Relaxed structures from a DFT study of an adlayer of PhEt on Ru(10-11)

They can include metastable forms and reference structures, such as a clean host or a free molecule. Learned potentials proposed many of the starting structures, and made any amorphous part.

A slab (C32H40Ru96), relaxed in rev-vdW-DF2 with the first 48 atoms held:
168
Lattice="12.7002 0 0 -2.2867 12.4927 0 0 0 27.5" pbc="T T F"
Ru -0.196 1.928 6
Ru 6.154 1.928 6
Ru 1.54 4.01 6
Ru 7.89 4.01 6
Ru 3.275 6.092 6
Ru 9.625 6.092 6
Ru -1.339 8.174 6
Ru 5.011 8.174 6
Ru 0.396 10.256 6
Ru 6.746 10.256 6
Ru 2.132 12.338 6
Ru 8.482 12.338 6
Ru 2.401 1.528 6.343
Ru 8.751 1.528 6.343
Ru 4.136 3.61 6.343
Ru 10.486 3.61 6.343
Ru -0.478 5.692 6.343
Ru 5.872 5.692 6.343
Ru 1.257 7.774 6.343
Ru 7.607 7.774 6.343
Ru 2.993 9.856 6.343
Ru 9.343 9.856 6.343
Ru -1.622 11.938 6.343
Ru 4.728 11.938 6.343
Ru 4.419 1.61 8.058
Ru 10.769 1.61 8.058
Ru -0.196 3.692 8.058
Ru 6.154 3.692 8.058
Ru 1.54 5.774 8.058
Ru 7.89 5.774 8.058
Ru 3.275 7.856 8.058
Ru 9.625 7.856 8.058
Ru -1.339 9.939 8.058
Ru 5.011 9.939 8.058
Ru 0.396 12.021 8.058
Ru 6.746 12.021 8.058
Ru 0.665 1.21 8.401
Ru 7.015 1.21 8.401
Ru 2.401 3.292 8.401
Ru 8.751 3.292 8.401
Ru 4.136 5.374 8.401
Ru 10.486 5.374 8.401
Ru -0.478 7.456 8.401
Ru 5.872 7.456 8.401
Ru 1.257 9.539 8.401
Ru 7.607 9.539 8.401
Ru 2.993 11.621 8.401
Ru 9.343 11.621 8.401
Ru 4.412 3.377 10.142
Ru 10.761 3.375 10.142
Ru -0.201 5.464 10.137
Ru 6.151 5.465 10.138
Ru 3.267 9.622 10.142
Ru 9.619 9.623 10.142
Ru -1.343 11.711 10.138
Ru 5.006 11.71 10.137
Ru 2.664 1.308 10.163
Ru 9.013 1.307 10.162
Ru 1.52 7.553 10.161
Ru 7.871 7.554 10.162
Ru 5.292 0.892 10.473
Ru 11.642 0.892 10.474
Ru 0.653 2.984 10.496
Ru 7.003 2.984 10.496
Ru 2.404 5.046 10.472
Ru 8.753 5.047 10.472
Ru 4.148 7.139 10.474
Ru 10.498 7.138 10.473
Ru -0.49 9.23 10.496
Ru 5.86 9.23 10.496
Ru 1.26 11.293 10.472
Ru 7.611 11.293 10.472
Ru 4.439 5.121 12.115
Ru 10.787 5.12 12.114
Ru 3.293 11.366 12.114
Ru 9.646 11.368 12.115
Ru 0.979 0.964 12.196
Ru 7.325 0.962 12.191
Ru 2.7 3.027 12.199
Ru 9.05 3.021 12.202
Ru -0.169 7.208 12.191
Ru 6.186 7.21 12.196
Ru 1.557 9.268 12.202
Ru 7.907 9.273 12.199
Ru 3.583 0.544 12.396
Ru 9.93 0.539 12.395
Ru 2.436 6.786 12.395
Ru 8.79 6.79 12.395
Ru 5.303 2.636 12.488
Ru 11.652 2.632 12.484
Ru 0.684 4.725 12.482
Ru 7.04 4.726 12.479
Ru 4.158 8.878 12.484
Ru 10.51 8.882 12.488
Ru -0.454 10.973 12.479
Ru 5.891 10.971 12.482
C 1.335 1.425 14.304
C 7.657 1.407 14.302
C 8.626 2.51 14.289
C 2.279 2.551 14.292
C 0.164 7.653 14.301
C 6.542 7.671 14.304
C 1.133 8.757 14.289
C 7.486 8.798 14.292
C 1.766 3.901 14.41
C 8.147 3.872 14.4
C 0.654 10.118 14.4
C 6.973 10.147 14.411
C -0.092 1.672 14.469
C 6.236 1.688 14.472
C -1.257 7.934 14.472
C 5.116 7.918 14.469
C 5.784 3.049 14.577
C 12.123 3.022 14.573
C 0.359 4.147 14.554
C 6.745 4.154 14.55
H 4.579 5.839 14.629
H 10.881 5.866 14.64
C 4.63 9.268 14.573
C 10.992 9.295 14.577
C -0.748 10.4 14.55
C 5.566 10.394 14.554
H 3.387 12.112 14.64
H 9.785 12.086 14.629
H 1.713 0.527 14.801
H 8.015 0.503 14.802
H 9.571 2.306 14.794
H 3.227 2.369 14.8
H 8.861 4.619 14.751
H 2.462 4.663 14.765
H 0.522 6.749 14.802
H 6.921 6.773 14.801
H 2.079 8.552 14.794
H 8.434 8.616 14.8
H 1.368 10.865 14.751
H 7.669 10.909 14.765
H 4.329 0.738 14.866
H 10.717 0.697 14.862
H 3.224 6.943 14.864
H 9.537 6.985 14.87
C 5.401 0.588 15.101
C 11.791 0.557 15.095
H 4.863 3.233 15.141
H 11.199 3.181 15.142
H 0.061 5.024 15.133
H 6.476 5.035 15.137
C 4.298 6.803 15.095
C 10.609 6.835 15.103
H 3.706 9.427 15.142
H 10.071 9.479 15.142
H -1.016 11.281 15.137
H 5.269 11.271 15.133
C 5.574 0.521 16.624
C 11.968 0.486 16.617
C 4.478 6.731 16.617
C 10.786 6.766 16.625
H 0.324 0.329 16.886
H 6.629 0.357 16.895
H -0.859 6.601 16.893
H 5.535 6.574 16.884
H 3.893 5.901 17.042
H 9.095 12.148 17.041
H 11.635 1.42 17.096
H 5.249 1.459 17.099
H 10.193 5.943 17.053
H 4.147 7.665 17.098
H 10.462 7.705 17.101
H 2.694 12.19 17.051

A slab (C32H40Ru96), relaxed in rev-vdW-DF2 with the first 48 atoms held:
168
Lattice="12.7002 0 0 -2.2867 12.4927 0 0 0 27.5" pbc="T T F"
Ru -0.196 1.928 6
Ru 6.154 1.928 6
Ru 1.54 4.01 6
Ru 7.89 4.01 6
Ru 3.275 6.092 6
Ru 9.625 6.092 6
Ru -1.339 8.174 6
Ru 5.011 8.174 6
Ru 0.396 10.256 6
Ru 6.746 10.256 6
Ru 2.132 12.338 6
Ru 8.482 12.338 6
Ru 2.401 1.528 6.343
Ru 8.751 1.528 6.343
Ru 4.136 3.61 6.343
Ru 10.486 3.61 6.343
Ru -0.478 5.692 6.343
Ru 5.872 5.692 6.343
Ru 1.257 7.774 6.343
Ru 7.607 7.774 6.343
Ru 2.993 9.856 6.343
Ru 9.343 9.856 6.343
Ru -1.622 11.938 6.343
Ru 4.728 11.938 6.343
Ru 4.419 1.61 8.058
Ru 10.769 1.61 8.058
Ru -0.196 3.692 8.058
Ru 6.154 3.692 8.058
Ru 1.54 5.774 8.058
Ru 7.89 5.774 8.058
Ru 3.275 7.856 8.058
Ru 9.625 7.856 8.058
Ru -1.339 9.939 8.058
Ru 5.011 9.939 8.058
Ru 0.396 12.021 8.058
Ru 6.746 12.021 8.058
Ru 0.665 1.21 8.401
Ru 7.015 1.21 8.401
Ru 2.401 3.292 8.401
Ru 8.751 3.292 8.401
Ru 4.136 5.374 8.401
Ru 10.486 5.374 8.401
Ru -0.478 7.456 8.401
Ru 5.872 7.456 8.401
Ru 1.257 9.539 8.401
Ru 7.607 9.539 8.401
Ru 2.993 11.621 8.401
Ru 9.343 11.621 8.401
Ru -0.206 5.463 10.126
Ru 6.146 5.465 10.126
Ru -1.348 11.712 10.126
Ru 5.001 11.71 10.126
Ru 2.68 1.299 10.159
Ru 9.026 1.308 10.154
Ru 4.402 3.379 10.154
Ru 10.761 3.376 10.159
Ru 7.887 7.546 10.159
Ru 1.533 7.555 10.154
Ru 3.268 9.623 10.159
Ru 9.608 9.625 10.154
Ru 5.272 0.907 10.462
Ru 11.614 0.897 10.462
Ru 0.672 2.981 10.487
Ru 7.021 2.985 10.489
Ru 2.392 5.05 10.489
Ru 8.746 5.049 10.487
Ru 4.12 7.143 10.462
Ru 10.479 7.154 10.462
Ru -0.473 9.231 10.489
Ru 5.878 9.228 10.487
Ru 1.252 11.296 10.487
Ru 7.599 11.296 10.489
Ru 0.938 0.956 12.106
Ru 7.295 0.953 12.108
Ru 4.44 5.146 12.107
Ru 10.785 5.152 12.106
Ru -0.199 7.199 12.108
Ru 6.144 7.203 12.106
Ru 3.292 11.398 12.106
Ru 9.647 11.392 12.107
Ru 2.705 3.037 12.249
Ru 9.057 3.04 12.249
Ru 1.563 9.286 12.25
Ru 7.911 9.283 12.249
Ru 0.632 4.764 12.377
Ru 6.985 4.767 12.377
Ru -0.509 11.013 12.377
Ru 5.839 11.011 12.377
Ru 3.537 0.468 12.543
Ru 9.884 0.476 12.529
Ru 5.376 2.685 12.529
Ru 11.734 2.684 12.543
Ru 2.39 6.722 12.53
Ru 8.744 6.714 12.544
Ru 4.241 8.93 12.544
Ru 10.582 8.932 12.53
C 2.447 2.241 14.398
C 8.829 2.392 14.403
C 3.302 3.379 14.403
C 9.795 3.437 14.398
C 7.652 8.485 14.398
C 1.335 8.639 14.403
C 8.506 9.624 14.403
C 2.301 9.684 14.399
C 4.389 0.733 14.583
C 10.658 0.714 14.584
C 2.964 0.89 14.592
C 9.256 1.005 14.552
C 11.629 1.798 14.582
C 5.281 1.882 14.584
H 1.404 2.408 14.649
C 4.743 3.209 14.551
C 11.217 3.171 14.592
C 3.163 6.961 14.585
C 9.596 6.978 14.583
C 8.171 7.135 14.592
C 1.761 7.252 14.552
C 4.134 8.044 14.584
C 10.487 8.129 14.585
H 6.609 8.652 14.65
C 3.723 9.418 14.593
C 9.947 9.455 14.552
H 7.81 2.655 14.683
H 2.86 4.335 14.683
H 9.443 4.433 14.65
H 0.316 8.903 14.684
H 8.063 10.579 14.684
H 1.949 10.68 14.651
H -0.849 5.201 14.908
H 6.289 6.144 14.907
H 4.359 11.447 14.907
H -1.204 12.392 14.907
H 8.546 0.292 14.976
H -0.103 1.556 15.02
H 6.269 1.718 15.022
H 5.316 4.036 14.975
H 3.501 6.019 15.023
H 10.009 6.07 15.021
H 1.05 6.54 14.976
H 5.102 7.802 15.021
H -1.226 7.966 15.023
H 10.52 10.283 14.976
H 2.515 12.316 15.021
H 8.71 12.265 15.022
H 0.404 4.005 15.22
H 7.692 5.128 15.219
H 5.61 10.25 15.222
H 0.199 11.376 15.22
C -0.674 4.203 15.351
C 7.302 6.152 15.351
C 4.532 10.449 15.352
C -0.192 12.401 15.351
C 2.015 0.237 16.848
C 11.689 4.22 16.849
C 7.224 6.479 16.849
C 4.193 10.468 16.849
H 1.603 1.246 17.009
H 10.622 4.44 17.011
H 6.812 7.487 17.012
H 3.126 10.691 17.009
H 3.015 0.208 17.309
H 11.902 3.242 17.308
H 8.225 6.449 17.308
H 4.402 9.491 17.31
H -0.422 4.984 17.378
H 6.582 5.759 17.378
H 4.783 11.231 17.379
H -0.915 12.011 17.377

A slab (C32H40Ru96), relaxed in rev-vdW-DF2 with the first 48 atoms held:
168
Lattice="12.7002 0 0 -2.2867 12.4927 0 0 0 27.5" pbc="T T F"
Ru -0.196 1.928 6
Ru 6.154 1.928 6
Ru 1.54 4.01 6
Ru 7.89 4.01 6
Ru 3.275 6.092 6
Ru 9.625 6.092 6
Ru -1.339 8.174 6
Ru 5.011 8.174 6
Ru 0.396 10.256 6
Ru 6.746 10.256 6
Ru 2.132 12.338 6
Ru 8.482 12.338 6
Ru 2.401 1.528 6.343
Ru 8.751 1.528 6.343
Ru 4.136 3.61 6.343
Ru 10.486 3.61 6.343
Ru -0.478 5.692 6.343
Ru 5.872 5.692 6.343
Ru 1.257 7.774 6.343
Ru 7.607 7.774 6.343
Ru 2.993 9.856 6.343
Ru 9.343 9.856 6.343
Ru -1.622 11.938 6.343
Ru 4.728 11.938 6.343
Ru 4.419 1.61 8.058
Ru 10.769 1.61 8.058
Ru -0.196 3.692 8.058
Ru 6.154 3.692 8.058
Ru 1.54 5.774 8.058
Ru 7.89 5.774 8.058
Ru 3.275 7.856 8.058
Ru 9.625 7.856 8.058
Ru -1.339 9.939 8.058
Ru 5.011 9.939 8.058
Ru 0.396 12.021 8.058
Ru 6.746 12.021 8.058
Ru 0.665 1.21 8.401
Ru 7.015 1.21 8.401
Ru 2.401 3.292 8.401
Ru 8.751 3.292 8.401
Ru 4.136 5.374 8.401
Ru 10.486 5.374 8.401
Ru -0.478 7.456 8.401
Ru 5.872 7.456 8.401
Ru 1.257 9.539 8.401
Ru 7.607 9.539 8.401
Ru 2.993 11.621 8.401
Ru 9.343 11.621 8.401
Ru 2.675 1.294 10.143
Ru 9.024 1.3 10.127
Ru -0.218 5.461 10.14
Ru 6.135 5.47 10.139
Ru 7.877 7.545 10.13
Ru 1.524 7.558 10.133
Ru 9.619 9.614 10.136
Ru 4.99 11.703 10.135
Ru 4.396 3.403 10.162
Ru 10.753 3.403 10.153
Ru 3.272 9.625 10.152
Ru -1.345 11.713 10.171
Ru 5.265 0.882 10.497
Ru 11.63 0.906 10.489
Ru 0.667 2.956 10.496
Ru 7.015 2.964 10.469
Ru 2.372 5.067 10.509
Ru 8.721 5.064 10.493
Ru 4.124 7.138 10.48
Ru 10.487 7.131 10.479
Ru -0.48 9.228 10.466
Ru 5.879 9.237 10.468
Ru 1.283 11.323 10.485
Ru 7.61 11.323 10.477
Ru 7.343 0.948 12.108
Ru -0.185 7.221 12.118
Ru 6.182 7.226 12.113
Ru 1.538 9.28 12.133
Ru 7.918 9.257 12.109
Ru 0.999 0.954 12.232
Ru 9.012 3.049 12.157
Ru 2.702 3.072 12.181
Ru 4.443 5.115 12.202
Ru 10.779 5.103 12.206
Ru 9.623 11.312 12.19
Ru 3.318 11.361 12.266
Ru 3.587 0.577 12.396
Ru 9.91 0.586 12.397
Ru 5.311 2.626 12.39
Ru 11.632 2.634 12.415
Ru 2.405 6.827 12.448
Ru 10.5 8.859 12.398
Ru 7.026 4.746 12.5
Ru 8.771 6.836 12.506
Ru 4.179 8.832 12.515
Ru -0.441 10.935 12.546
Ru 5.979 10.993 12.517
Ru 0.668 4.765 12.553
C 9.33 12.31 14.139
C -0.137 0.941 14.164
C 10.107 4.308 14.235
C 8.992 3.368 14.302
C 3.057 3.499 14.283
C 4.068 4.558 14.289
C 9.872 5.741 14.333
C 3.64 5.939 14.343
C 9.829 10.959 14.324
C 1.266 0.672 14.38
C 1.654 3.888 14.426
C 3.071 10.629 14.418
C 3.863 11.818 14.433
H 10.593 0.025 14.522
C 7.654 3.917 14.487
C 2.248 6.296 14.511
C 5.323 11.669 14.511
H 6.05 1.464 14.626
H 12.165 1.894 14.566
C 7.429 5.325 14.582
C 8.541 6.283 14.577
C 5.1 9.192 14.573
C 3.678 9.318 14.561
C 5.94 10.375 14.596
C -1.439 10.691 14.559
C -0.541 11.8 14.582
H 4.485 0.648 14.734
H 11.045 3.944 14.662
C 1.243 5.246 14.653
H 10.702 6.341 14.706
H 4.386 6.664 14.666
H 9.124 10.219 14.714
H 2.019 10.711 14.699
H 1.867 1.447 14.849
H 9.198 2.412 14.801
H 3.355 2.585 14.81
H 0.991 3.132 14.849
H 5.006 4.323 14.798
H 8.163 0.04 14.896
H 6.9 3.238 14.891
H 5.541 8.265 14.947
H -1.548 8.557 14.894
C 5.547 0.569 15.047
H 3.074 8.546 15.029
H 6.939 10.287 15.031
H 6.513 5.668 15.076
H 2.025 7.204 15.079
H 0.389 11.69 15.148
H 0.023 9.268 15.219
H 9.191 8.181 15.349
C -1.059 9.448 15.34
H 7.452 7.917 15.447
H -0.185 6.535 15.61
C 8.429 7.422 15.574
H -0.585 4.813 15.746
C 0.246 5.528 15.759
C 5.635 0.58 16.578
C -1.421 9.56 16.826
H 6.683 0.534 16.913
H 5.185 1.495 16.991
C 8.585 6.937 17.023
H 10.202 9.732 16.965
H 2.821 12.206 17.006
C 0.916 5.458 17.141
H 1.744 6.178 17.226
H 9.579 6.487 17.179
H 1.326 4.452 17.322
H 7.831 6.175 17.269
H -0.885 10.402 17.29
H -1.152 8.64 17.369
H 8.473 7.769 17.735
H 0.19 5.678 17.939

A slab (C32H40Ru96), relaxed in rev-vdW-DF2 with the first 48 atoms held:
168
Lattice="12.7002 0 0 -2.2867 12.4927 0 0 0 27.5" pbc="T T F"
Ru -0.196 1.928 6
Ru 6.154 1.928 6
Ru 1.54 4.01 6
Ru 7.89 4.01 6
Ru 3.275 6.092 6
Ru 9.625 6.092 6
Ru -1.339 8.174 6
Ru 5.011 8.174 6
Ru 0.396 10.256 6
Ru 6.746 10.256 6
Ru 2.132 12.338 6
Ru 8.482 12.338 6
Ru 2.401 1.528 6.343
Ru 8.751 1.528 6.343
Ru 4.136 3.61 6.343
Ru 10.486 3.61 6.343
Ru -0.478 5.692 6.343
Ru 5.872 5.692 6.343
Ru 1.257 7.774 6.343
Ru 7.607 7.774 6.343
Ru 2.993 9.856 6.343
Ru 9.343 9.856 6.343
Ru -1.622 11.938 6.343
Ru 4.728 11.938 6.343
Ru 4.419 1.61 8.058
Ru 10.769 1.61 8.058
Ru -0.196 3.692 8.058
Ru 6.154 3.692 8.058
Ru 1.54 5.774 8.058
Ru 7.89 5.774 8.058
Ru 3.275 7.856 8.058
Ru 9.625 7.856 8.058
Ru -1.339 9.939 8.058
Ru 5.011 9.939 8.058
Ru 0.396 12.021 8.058
Ru 6.746 12.021 8.058
Ru 0.665 1.21 8.401
Ru 7.015 1.21 8.401
Ru 2.401 3.292 8.401
Ru 8.751 3.292 8.401
Ru 4.136 5.374 8.401
Ru 10.486 5.374 8.401
Ru -0.478 7.456 8.401
Ru 5.872 7.456 8.401
Ru 1.257 9.539 8.401
Ru 7.607 9.539 8.401
Ru 2.993 11.621 8.401
Ru 9.343 11.621 8.401
Ru 2.66 1.305 10.105
Ru 9.021 1.307 10.135
Ru 4.387 3.401 10.098
Ru 6.132 5.465 10.134
Ru 1.516 7.552 10.105
Ru 7.877 7.553 10.135
Ru 3.244 9.647 10.098
Ru 4.988 11.711 10.134
Ru 10.771 3.382 10.156
Ru -0.207 5.456 10.156
Ru 9.628 9.628 10.156
Ru -1.35 11.703 10.156
Ru 5.269 0.926 10.506
Ru 11.623 0.868 10.492
Ru 0.666 2.981 10.471
Ru 6.991 2.975 10.504
Ru 2.398 5.078 10.49
Ru 8.763 5.059 10.489
Ru 10.479 7.114 10.492
Ru 4.125 7.173 10.506
Ru -0.477 9.228 10.471
Ru 5.847 9.221 10.504
Ru 1.255 11.324 10.49
Ru 7.62 11.305 10.489
Ru 1.023 0.952 12.108
Ru 2.727 3.02 12.096
Ru 9.044 3.033 12.115
Ru 4.408 5.113 12.132
Ru -0.121 7.198 12.108
Ru 1.584 9.266 12.096
Ru 7.901 9.279 12.115
Ru 3.265 11.359 12.132
Ru 7.328 0.976 12.194
Ru 6.184 7.222 12.193
Ru 10.797 5.107 12.273
Ru 9.654 11.353 12.272
Ru 9.897 0.571 12.379
Ru 7.044 4.748 12.406
Ru 8.754 6.817 12.379
Ru 5.901 10.995 12.406
Ru 3.579 0.602 12.54
Ru 11.658 2.533 12.522
Ru 5.302 2.641 12.531
Ru 0.754 4.729 12.522
Ru 2.435 6.848 12.54
Ru 10.515 8.779 12.521
Ru 4.159 8.887 12.531
Ru -0.389 10.975 12.522
C 5.828 6.025 14.216
C 4.687 12.278 14.216
C 4.532 5.375 14.254
C 3.393 11.623 14.254
C 7.094 1.21 14.362
C 11.291 5.37 14.437
C 3.339 6.199 14.45
C 5.952 7.45 14.361
C 10.146 11.613 14.438
C 2.198 12.443 14.448
C 5.888 2.027 14.528
C 10.449 4.224 14.51
C 0.04 5.238 14.527
H 6.694 5.418 14.545
C 4.749 8.271 14.526
C 9.306 10.465 14.511
C -1.105 11.484 14.527
H 5.555 11.673 14.547
C 4.588 1.377 14.638
C -0.211 2.757 14.558
C 11.059 2.899 14.568
C 0.636 3.938 14.576
C 3.447 7.625 14.638
C -1.351 9.002 14.557
C 9.919 9.142 14.569
C -0.506 10.185 14.576
H 8.351 3.711 14.693
H 4.52 4.393 14.729
H 7.209 9.949 14.687
H 3.385 10.642 14.73
H 11.992 0.067 14.761
H 8.028 1.6 14.777
H 10.852 6.318 14.76
H 6.887 7.837 14.778
H 0.228 1.83 14.936
H 8.736 5.423 14.907
H 0.58 6.091 14.938
H -0.909 8.076 14.934
H 7.591 11.66 14.91
H -0.566 12.338 14.938
H 10.449 2.09 14.984
H 1.64 3.826 14.989
H 2.527 5.708 14.99
H 9.31 8.331 14.984
H 0.497 10.075 14.99
H 1.386 11.949 14.987
H 6.02 2.943 15.119
C 9.089 4.403 15.144
H 4.885 9.187 15.116
C 7.945 10.64 15.143
H 2.559 1.618 15.322
H 1.42 7.865 15.326
H 3.514 3.09 15.402
H 2.37 9.341 15.391
C 3.562 2.004 15.562
C 2.423 8.257 15.56
C 9.134 4.204 16.665
C 7.986 10.434 16.663
H 9.443 3.181 16.928
H 8.298 9.411 16.922
C 3.89 1.724 17.036
C 2.756 7.99 17.035
H 8.141 4.382 17.108
H 9.847 4.902 17.129
H 6.992 10.606 17.104
H 8.696 11.132 17.133
H 3.905 0.642 17.238
H 2.775 6.909 17.246
H 4.878 2.13 17.304
H 3.742 8.401 17.297
H 3.14 2.185 17.696
H 2.006 8.453 17.694

A slab (C40H50Ru96), relaxed in rev-vdW-DF2 with the first 48 atoms held:
186
Lattice="12.7002 0 0 -2.2867 12.4927 0 0 0 27.5" pbc="T T F"
Ru -0.196 1.928 6
Ru 6.154 1.928 6
Ru 1.54 4.01 6
Ru 7.89 4.01 6
Ru 3.275 6.092 6
Ru 9.625 6.092 6
Ru -1.339 8.174 6
Ru 5.011 8.174 6
Ru 0.396 10.256 6
Ru 6.746 10.256 6
Ru 2.132 12.338 6
Ru 8.482 12.338 6
Ru 2.401 1.528 6.343
Ru 8.751 1.528 6.343
Ru 4.136 3.61 6.343
Ru 10.486 3.61 6.343
Ru -0.478 5.692 6.343
Ru 5.872 5.692 6.343
Ru 1.257 7.774 6.343
Ru 7.607 7.774 6.343
Ru 2.993 9.856 6.343
Ru 9.343 9.856 6.343
Ru -1.622 11.938 6.343
Ru 4.728 11.938 6.343
Ru 4.419 1.61 8.058
Ru 10.769 1.61 8.058
Ru -0.196 3.692 8.058
Ru 6.154 3.692 8.058
Ru 1.54 5.774 8.058
Ru 7.89 5.774 8.058
Ru 3.275 7.856 8.058
Ru 9.625 7.856 8.058
Ru -1.339 9.939 8.058
Ru 5.011 9.939 8.058
Ru 0.396 12.021 8.058
Ru 6.746 12.021 8.058
Ru 0.665 1.21 8.401
Ru 7.015 1.21 8.401
Ru 2.401 3.292 8.401
Ru 8.751 3.292 8.401
Ru 4.136 5.374 8.401
Ru 10.486 5.374 8.401
Ru -0.478 7.456 8.401
Ru 5.872 7.456 8.401
Ru 1.257 9.539 8.401
Ru 7.607 9.539 8.401
Ru 2.993 11.621 8.401
Ru 9.343 11.621 8.401
Ru 2.669 1.312 10.134
Ru 9.007 1.32 10.136
Ru 10.762 3.386 10.129
Ru -0.19 5.482 10.123
Ru 6.131 5.455 10.133
Ru 1.529 7.545 10.139
Ru 7.878 7.535 10.133
Ru 9.613 9.624 10.147
Ru -1.349 11.707 10.132
Ru 4.396 3.381 10.152
Ru 3.265 9.639 10.156
Ru 5.004 11.728 10.168
Ru 5.29 0.889 10.517
Ru 11.62 0.862 10.491
Ru 0.659 2.982 10.481
Ru 7.001 2.979 10.505
Ru 2.39 5.069 10.467
Ru 8.748 5.055 10.455
Ru 10.487 7.149 10.474
Ru 4.122 7.154 10.478
Ru -0.475 9.232 10.494
Ru 5.869 9.237 10.467
Ru 1.251 11.329 10.496
Ru 7.59 11.325 10.505
Ru 0.953 0.967 12.123
Ru 9.069 3.081 12.148
Ru 4.432 5.141 12.128
Ru 10.806 5.14 12.111
Ru -0.149 7.169 12.141
Ru 6.181 7.181 12.103
Ru 7.879 9.234 12.137
Ru 7.36 0.992 12.217
Ru 2.732 2.998 12.151
Ru 1.589 9.294 12.2
Ru 9.648 11.342 12.174
Ru 3.281 11.392 12.198
Ru 11.65 2.667 12.393
Ru 8.762 6.776 12.404
Ru 10.513 8.823 12.434
Ru 4.187 8.903 12.402
Ru -0.462 10.947 12.444
Ru 3.525 0.542 12.524
Ru 10.003 0.547 12.508
Ru 5.316 2.676 12.507
Ru 0.655 4.677 12.498
Ru 7.028 4.783 12.517
Ru 2.446 6.821 12.534
Ru 5.918 10.943 12.553
C 2.123 4.237 14.044
H 2.643 3.223 14.109
C 3.018 5.4 14.082
H 4.115 5.161 14.159
C 9.22 9.98 14.187
C 6.641 1.94 14.349
C 8.081 1.914 14.25
C 8.861 3.139 14.277
C 7.973 9.232 14.266
C 0.74 9.87 14.312
C 2.17 10.05 14.286
C 2.73 11.397 14.348
C 9.229 11.41 14.335
C 8.134 4.388 14.429
C 5.936 3.196 14.544
H 10.142 9.43 14.506
C 6.721 9.941 14.521
C -0.161 10.991 14.544
C 7.976 12.14 14.485
C 4.089 0.012 14.603
H 0.361 8.883 14.581
C 6.73 11.365 14.597
H 8.543 1.071 14.74
C 0.823 4.31 14.671
C 6.718 4.438 14.664
H 5.463 8.211 14.743
H 8.052 8.214 14.672
H 2.77 9.238 14.703
H 10.114 11.888 14.748
C 0.401 12.319 14.704
H 6.21 1.044 14.781
H 0.935 1.089 14.795
H 9.848 3.08 14.753
H 8.722 5.246 14.778
C 2.573 6.593 14.768
H 3.707 11.482 14.84
H 0.318 3.375 14.925
H 10.345 0.534 15.132
H 4.473 0.915 15.08
H 5.008 3.155 15.133
H 11.008 5.508 15.129
H 3.327 7.293 15.138
H -1.068 10.764 15.109
H 4.705 9.747 15.226
H 5.911 11.815 15.171
C 0.417 5.512 15.347
C 5.645 9.177 15.261
C 1.85 0.883 15.391
H 2.418 1.825 15.404
H 6.807 6.439 15.4
C 1.285 6.589 15.401
H 5.193 5.739 15.527
C 6.263 5.509 15.634
C -0.957 5.565 15.959
H 0.991 7.472 15.972
H -1.104 6.546 16.436
H 11.523 3.455 16.528
H -0.862 8.772 16.522
C 6.01 8.928 16.732
C 1.46 0.523 16.831
H 6.939 8.345 16.825
H 9.411 8.432 16.887
H -1.45 12.112 16.884
C 11.451 4.458 16.978
C 6.541 5.093 17.086
H 1.143 10.101 17.084
H 7.617 4.92 17.247
H 5.21 8.37 17.244
H 0.893 1.35 17.286
H 6.011 4.16 17.337
H 6.156 9.883 17.261
H 2.356 0.347 17.446
H 10.433 4.563 17.382
C -1.328 9.14 17.44
C 10.005 8.952 17.642
H -0.541 4.5 17.82
H 6.209 5.87 17.792
C 0.943 9.989 18.163
H 1.47 7.868 18.253
C -0.539 9.811 18.384
H 2.84 8.971 18.534
H 1.274 10.926 18.643
C 1.766 8.819 18.721
C 9.398 9.44 18.8
H 8.326 9.305 18.958
C -1.162 10.289 19.543
H 1.618 8.718 19.806
C 10.171 10.109 19.75
H -0.566 10.823 20.288
H 9.704 10.499 20.657
